Relaxed structures from a DFT study of these cases:
- tetrakis(dimethylamido)hafnium adsorbed on Si0.5Ge0.5(100)-(2×1), with one H on each dimer atom
- the reaction Ge-H* + Hf(NMe2)4 → Ge-Hf(NMe2)3* + HNMe2 (Hf(NMe2)4 = tetrakis(dimethylamido)hafnium) on Si0.5Ge0.5(100)-(2×1), with one H on each dimer atom
- the reaction Si-H* + Hf(NMe2)4 → Si-Hf(NMe2)3* + HNMe2 (Hf(NMe2)4 = tetrakis(dimethylamido)hafnium) on Si0.5Ge0.5(100)-(2×1), with one H on each dimer atom
- the reaction Si-H* + Hf(NMe2)4 → Si-NMe2* + HfH(NMe2)3 (Hf(NMe2)4 = tetrakis(dimethylamido)hafnium) on Si0.5Ge0.5(100)-(2×1), with one H on each dimer atom

They can include metastable forms and reference structures, such as a clean host or a free molecule. Learned potentials proposed many of the starting structures, and made any amorphous part.

A slab (C6Ge28H41HfN3Si28), relaxed in r2SCAN+rVV10 with the first 32 atoms held:
107
Lattice="11.0667 0 0 0 11.0667 0 0 0 32.5" pbc="T T F"
H 3.598 0.842 6.015
H 9.121 0.841 6.005
H 4.704 1.916 6.021
H 10.257 1.954 6.036
H 0.807 3.582 6.037
H 6.372 3.599 6.016
H 1.93 4.685 6.029
H 7.483 4.721 6.046
H 9.133 6.326 6.044
H 3.584 6.371 6
H 4.724 7.488 6.036
H 10.237 7.505 6.044
H 0.831 9.102 6.049
H 6.342 9.119 6.042
H 1.928 10.234 6.016
H 7.467 10.225 6.018
Ge 2.767 0 6.959
Ge 8.3 0 6.959
Si 0 2.767 6.959
Ge 5.533 2.767 6.959
Ge 2.767 5.533 6.959
Si 8.3 5.533 6.959
Si 0 8.3 6.959
Si 5.533 8.3 6.959
Si 1.383 1.383 8.343
Ge 6.917 1.383 8.343
Si 4.15 4.15 8.343
Ge 9.683 4.15 8.343
Si 1.383 6.917 8.343
Si 6.917 6.917 8.343
Ge 4.15 9.683 8.343
Ge 9.683 9.683 8.343
Si 2.724 2.808 9.674
Si 0.052 5.513 9.705
Ge 5.534 5.534 9.72
Ge 2.758 8.272 9.739
Si 8.259 8.303 9.69
Si 5.55 11.047 9.717
Ge 11.063 0.045 9.758
Ge 8.327 2.743 9.786
Ge 4.12 1.39 10.986
Ge 9.662 6.896 10.99
Si 1.396 9.694 11.045
Si 1.372 4.13 11.139
Si 6.93 4.165 11.063
Si 9.71 1.398 11.221
Ge 4.165 6.917 11.224
Ge 6.906 9.663 11.173
Si 2.77 11.049 12.337
Ge 5.524 2.79 12.375
Si 8.271 5.546 12.364
Ge 11.055 8.323 12.358
Si 0.027 2.766 12.568
Ge 2.745 5.485 12.626
Si 5.548 8.292 12.648
Ge 8.338 11.064 12.634
Si 1.45 1.282 13.787
Ge 9.62 4.23 13.849
Si 4.087 9.773 13.822
Ge 6.83 1.456 13.927
Si 6.967 6.802 13.868
Ge 1.294 6.982 13.922
Si 9.781 9.609 13.904
Ge 4.262 4.111 13.988
Si 4.984 0.472 15.078
Ge 3.244 2.174 15.098
Si 10.524 6.046 15.113
Ge 8.802 7.772 15.094
Ge 2.264 8.886 15.1
Si 0.51 10.598 15.054
Ge 7.741 3.36 15.162
Si 6.029 5.145 15.288
H 5.301 0.106 16.49
H 10.845 5.66 16.524
H 8.441 8.114 16.548
H 2.675 8.573 16.548
H 0.178 11.013 16.452
H 2.777 2.383 16.55
H 8.219 2.924 16.561
H 5.087 8.354 16.976
H 2.196 4.964 17.137
H 6.6 9.253 17.081
H 3.674 4.101 17.536
C 5.855 8.714 17.68
C 2.943 4.824 17.93
Hf 5.558 5.888 17.925
H 1.854 7.246 18.236
N 3.599 6.066 18.29
H 5.365 9.438 18.346
H 8.162 5.157 18.419
N 6.45 7.612 18.416
H 8.156 3.431 18.765
H 2.45 4.348 18.79
H 8.284 8.566 18.831
C 2.706 7.025 18.892
N 6.293 4.398 19.047
C 7.745 4.394 19.092
H 3.231 7.96 19.093
C 7.462 8.051 19.347
H 6.03 2.363 19.525
H 4.624 3.4 19.822
H 2.302 6.646 19.841
C 5.713 3.358 19.865
H 7.878 7.201 19.89
H 8.121 4.603 20.104
H 7.046 8.754 20.082
H 6.015 3.458 20.917

A slab (C2Ge28H29NSi28), relaxed in r2SCAN+rVV10 with the first 32 atoms held:
88
Lattice="11.0667 0 0 0 11.0667 0 0 0 32.5" pbc="T T F"
H 3.598 0.842 6.015
H 9.121 0.841 6.005
H 4.704 1.916 6.021
H 10.257 1.954 6.036
H 0.807 3.582 6.037
H 6.372 3.599 6.017
H 1.93 4.685 6.029
H 7.483 4.721 6.046
H 9.133 6.326 6.044
H 3.584 6.371 6
H 4.724 7.489 6.036
H 10.237 7.505 6.044
H 0.831 9.102 6.049
H 6.342 9.119 6.042
H 1.928 10.234 6.017
H 7.467 10.225 6.018
Ge 2.767 0 6.959
Ge 8.3 0 6.959
Si 0 2.767 6.959
Ge 5.533 2.767 6.959
Ge 2.767 5.533 6.959
Si 8.3 5.533 6.959
Si 0 8.3 6.959
Si 5.533 8.3 6.959
Si 1.383 1.383 8.343
Ge 6.917 1.383 8.343
Si 4.15 4.15 8.343
Ge 9.683 4.15 8.343
Si 1.383 6.917 8.343
Si 6.917 6.917 8.343
Ge 4.15 9.683 8.343
Ge 9.683 9.683 8.343
Si 2.726 2.807 9.674
Si 0.05 5.513 9.702
Ge 5.533 5.534 9.722
Ge 2.755 8.277 9.742
Si 8.257 8.303 9.687
Si 5.548 11.049 9.715
Ge 11.065 0.045 9.76
Ge 8.332 2.74 9.787
Ge 4.122 1.391 10.989
Ge 9.664 6.9 10.986
Si 1.369 4.131 11.131
Si 6.933 4.162 11.06
Si 1.397 9.701 11.055
Si 9.715 1.397 11.228
Ge 4.16 6.916 11.224
Ge 6.902 9.664 11.167
Ge 5.535 2.785 12.376
Si 8.281 5.54 12.357
Ge 11.054 8.323 12.361
Si 2.771 11.058 12.353
Si 0.041 2.766 12.572
Ge 2.734 5.483 12.619
Si 5.536 8.303 12.642
Ge 8.338 11.053 12.63
Si 1.461 1.292 13.814
Ge 9.64 4.235 13.845
Si 6.994 6.838 13.845
Si 4.08 9.777 13.839
Ge 6.832 1.43 13.929
Ge 1.289 6.984 13.926
Si 9.778 9.607 13.906
Ge 4.247 4.099 13.973
Si 4.994 0.46 15.11
Ge 3.26 2.185 15.136
Si 10.525 6.049 15.132
Ge 8.802 7.783 15.121
Ge 2.251 8.89 15.117
Si 0.5 10.603 15.058
Ge 7.796 3.304 15.15
Si 6.112 5.086 15.164
H 5.455 7.602 16.279
H 5.344 0.045 16.502
H 10.866 5.651 16.53
H 8.376 8.156 16.549
H 0.16 11.012 16.454
H 2.822 2.504 16.576
H 8.237 2.949 16.582
H 2.628 8.581 16.574
N 5.834 5.598 16.79
H 4.112 6.797 17.112
C 5.207 6.878 17.059
H 6.021 3.664 17.595
C 5.545 4.618 17.825
H 4.465 4.444 17.935
H 5.563 7.28 18.015
H 5.932 4.965 18.789

A slab (C2Ge28H29NSi28), relaxed in r2SCAN+rVV10 with the first 32 atoms held:
88
Lattice="11.0667 0 0 0 11.0667 0 0 0 32.5" pbc="T T F"
H 3.598 0.842 6.015
H 9.121 0.841 6.005
H 4.704 1.916 6.021
H 10.257 1.954 6.036
H 0.807 3.582 6.037
H 6.372 3.599 6.016
H 1.93 4.685 6.029
H 7.483 4.721 6.046
H 9.133 6.326 6.044
H 3.584 6.371 6
H 4.724 7.488 6.036
H 10.237 7.505 6.044
H 0.831 9.102 6.049
H 6.342 9.119 6.042
H 1.928 10.234 6.016
H 7.467 10.225 6.018
Ge 2.767 0 6.959
Ge 8.3 0 6.959
Si 0 2.767 6.959
Ge 5.533 2.767 6.959
Ge 2.767 5.533 6.959
Si 8.3 5.533 6.959
Si 0 8.3 6.959
Si 5.533 8.3 6.959
Si 1.383 1.383 8.343
Ge 6.917 1.383 8.343
Si 4.15 4.15 8.343
Ge 9.683 4.15 8.343
Si 1.383 6.917 8.343
Si 6.917 6.917 8.343
Ge 4.15 9.683 8.343
Ge 9.683 9.683 8.343
Si 2.725 2.807 9.674
Si 0.05 5.513 9.701
Ge 5.533 5.534 9.722
Ge 2.755 8.277 9.742
Si 8.257 8.303 9.688
Si 5.548 11.049 9.715
Ge 11.064 0.045 9.76
Ge 8.332 2.74 9.787
Ge 4.122 1.391 10.989
Ge 9.664 6.899 10.986
Si 1.369 4.131 11.131
Si 6.933 4.161 11.06
Si 1.397 9.701 11.055
Si 9.715 1.397 11.229
Ge 4.16 6.916 11.224
Ge 6.902 9.664 11.167
Ge 5.535 2.785 12.377
Si 8.281 5.539 12.356
Ge 11.054 8.323 12.361
Si 2.771 11.057 12.353
Si 0.041 2.766 12.572
Ge 2.735 5.482 12.62
Si 5.536 8.303 12.642
Ge 8.337 11.054 12.629
Si 1.461 1.291 13.813
Ge 9.639 4.235 13.845
Si 6.995 6.839 13.842
Si 4.08 9.776 13.84
Ge 6.832 1.431 13.93
Ge 1.288 6.984 13.927
Si 9.778 9.607 13.905
Ge 4.246 4.099 13.975
Si 4.994 0.459 15.11
Ge 3.26 2.183 15.136
Si 10.525 6.049 15.133
Ge 8.803 7.783 15.12
Ge 2.249 8.891 15.117
Si 0.499 10.603 15.057
Ge 7.795 3.305 15.151
Si 6.113 5.089 15.162
H 5.508 7.619 16.287
H 5.344 0.043 16.502
H 10.863 5.651 16.531
H 8.376 8.157 16.548
H 0.158 11.012 16.453
H 2.82 2.501 16.576
H 8.235 2.952 16.584
H 2.624 8.582 16.575
N 5.84 5.604 16.788
H 4.128 6.83 17.072
C 5.225 6.893 17.052
H 6.002 3.672 17.601
C 5.515 4.625 17.813
H 4.433 4.448 17.885
H 5.559 7.278 18.022
H 5.867 4.975 18.789

A slab (C8Ge28H48HfN4Si28), relaxed in r2SCAN+rVV10 with the first 32 atoms held:
117
Lattice="11.0667 0 0 0 11.0667 0 0 0 32.5" pbc="T T F"
H 3.598 0.842 6.015
H 9.121 0.841 6.005
H 4.704 1.916 6.021
H 10.257 1.954 6.036
H 0.807 3.582 6.037
H 6.372 3.599 6.016
H 1.93 4.685 6.029
H 7.483 4.721 6.046
H 9.133 6.326 6.044
H 3.584 6.371 6
H 4.724 7.489 6.036
H 10.237 7.505 6.044
H 0.831 9.102 6.049
H 6.342 9.119 6.042
H 1.928 10.234 6.016
H 7.467 10.225 6.018
Ge 2.767 0 6.959
Ge 8.3 0 6.959
Si 0 2.767 6.959
Ge 5.533 2.767 6.959
Ge 2.767 5.533 6.959
Si 8.3 5.533 6.959
Si 0 8.3 6.959
Si 5.533 8.3 6.959
Si 1.383 1.383 8.343
Ge 6.917 1.383 8.343
Si 4.15 4.15 8.343
Ge 9.683 4.15 8.343
Si 1.383 6.917 8.343
Si 6.917 6.917 8.343
Ge 4.15 9.683 8.343
Ge 9.683 9.683 8.343
Si 2.725 2.806 9.673
Si 0.051 5.512 9.702
Ge 5.534 5.533 9.721
Ge 2.751 8.281 9.742
Si 8.259 8.303 9.687
Si 5.551 11.047 9.714
Ge 11.063 0.046 9.762
Ge 8.333 2.739 9.786
Ge 4.118 1.383 10.984
Ge 9.668 6.902 10.984
Si 1.366 4.123 11.133
Si 6.935 4.161 11.059
Si 1.393 9.703 11.06
Si 9.713 1.397 11.233
Ge 4.162 6.922 11.219
Ge 6.912 9.67 11.168
Ge 5.535 2.773 12.364
Si 8.286 5.541 12.35
Ge 11.047 8.328 12.368
Si 2.769 11.058 12.357
Si 0.036 2.759 12.583
Ge 2.726 5.491 12.606
Si 5.541 8.312 12.632
Ge 8.343 11.058 12.647
Si 1.458 1.285 13.828
Si 6.992 6.842 13.823
Si 4.089 9.778 13.833
Ge 6.821 1.432 13.939
Ge 4.22 4.079 13.937
Ge 9.638 4.238 13.853
Ge 1.284 6.979 13.919
Si 9.78 9.608 13.933
Si 4.979 0.467 15.116
Ge 3.253 2.188 15.144
Ge 7.757 3.342 15.134
Si 6.054 5.095 15.092
Si 10.52 6.055 15.132
Ge 8.791 7.77 15.118
Ge 2.285 8.856 15.109
Si 0.538 10.569 15.072
H 5.305 0.063 16.513
H 8.882 0.684 16.523
H 5.711 5.53 16.475
H 10.847 5.692 16.54
H 0.245 10.954 16.481
H 2.839 2.528 16.583
H 8.172 3.032 16.589
H 8.355 8.086 16.555
H 2.681 8.52 16.557
H 7.583 10.552 16.566
H 10.476 2.114 16.855
H 0.383 3.585 16.951
C 8.346 11.059 17.18
H 9.06 10.282 17.497
C 10.998 2.777 17.55
H 0.766 2.204 17.987
H 4.779 4.052 18.01
N 7.758 0.681 18.302
H 5.207 2.417 18.537
H 6.378 5.923 18.536
N 10.105 3.29 18.562
H 6.168 10.373 18.553
C 5.286 3.476 18.8
N 6.673 3.862 18.946
H 0.084 5.104 18.892
Hf 8.234 2.555 18.998
C 6.992 10.828 19.124
C 6.818 5.259 19.295
C 10.791 4.218 19.437
H 7.876 5.527 19.387
H 7.617 10.005 19.505
H 4.715 3.638 19.728
H 0.603 3.752 19.911
H 6.562 0.276 19.986
H 10.13 4.559 20.238
H 6.328 5.492 20.253
H 10.127 1.231 20.718
N 8.341 2.306 21.011
C 9.451 1.529 21.527
H 6.613 3.297 21.642
H 9.11 0.612 22.03
C 7.434 2.711 22.057
H 10.046 2.101 22.256
H 7.002 1.844 22.582
H 7.94 3.324 22.82
